Relaxed crystal structures

Rb3GdBr6 (C2), relaxed in r2SCAN:
{"group": "C2", "cell": {"a": 8.469, "b": 13.977, "c": 8.269, "beta": 110.27}, "sites": [["Rb", "2a", 0, 0, 0], ["Rb", "2a", 0, 0.3205, 0], ["Rb", "2b", 0, 0.8416, 0.5], ["Gd", "2a", 0, 0.6557, 0], ["Br", "4c", 0.1969, 0.6609, 0.7834], ["Br", "4c", 0.207, 0.8009, 0.2097], ["Br", "4c", 0.2181, 0.513, 0.2098]]}

Rb3GdBr6 (C2/c), relaxed in r2SCAN:
{"group": "C2/c", "cell": {"a": 27.081, "b": 8.426, "c": 13.555, "beta": 99}, "sites": [["Rb", "8f", 0.0548, 0.2252, 0.444], ["Rb", "8f", 0.1619, 0.8172, 0.3051], ["Rb", "8f", 0.1549, 0.3213, 0.1471], ["Gd", "4d", 0.25, 0.25, 0.5], ["Gd", "4e", 0, 0.7996, 0.25], ["Br", "8f", 0.0631, 0.0528, 0.2066], ["Br", "8f", 0.064, 0.5787, 0.1779], ["Br", "8f", 0.0562, 0.7898, 0.442], ["Br", "8f", 0.1767, 0.0296, 0.5356], ["Br", "8f", 0.1691, 0.4523, 0.4228], ["Br", "8f", 0.2498, 0.3857, 0.6926]]}

CsGdCdSe3 (Cmcm), relaxed in r2SCAN:
{"group": "Cmcm", "cell": {"a": 4.314, "b": 16.11, "c": 11.242}, "sites": [["Cs", "4c", 0, 0.257, 0.25], ["Gd", "4a", 0, 0, 0], ["Cd", "4c", 0, 0.5406, 0.25], ["Se", "4c", 0, 0.941, 0.25], ["Se", "8f", 0, 0.3812, 0.5476]]}

GdHIF (R-3m), relaxed in r2SCAN:
{"group": "R-3m", "cell": {"a": 3.945, "c": 35.06}, "sites": [["Gd", "6c", 0, 0, 0.1178], ["H", "6c", 0, 0, 0.4521], ["I", "6c", 0, 0, 0.2786], ["F", "6c", 0, 0, 0.1849]]}
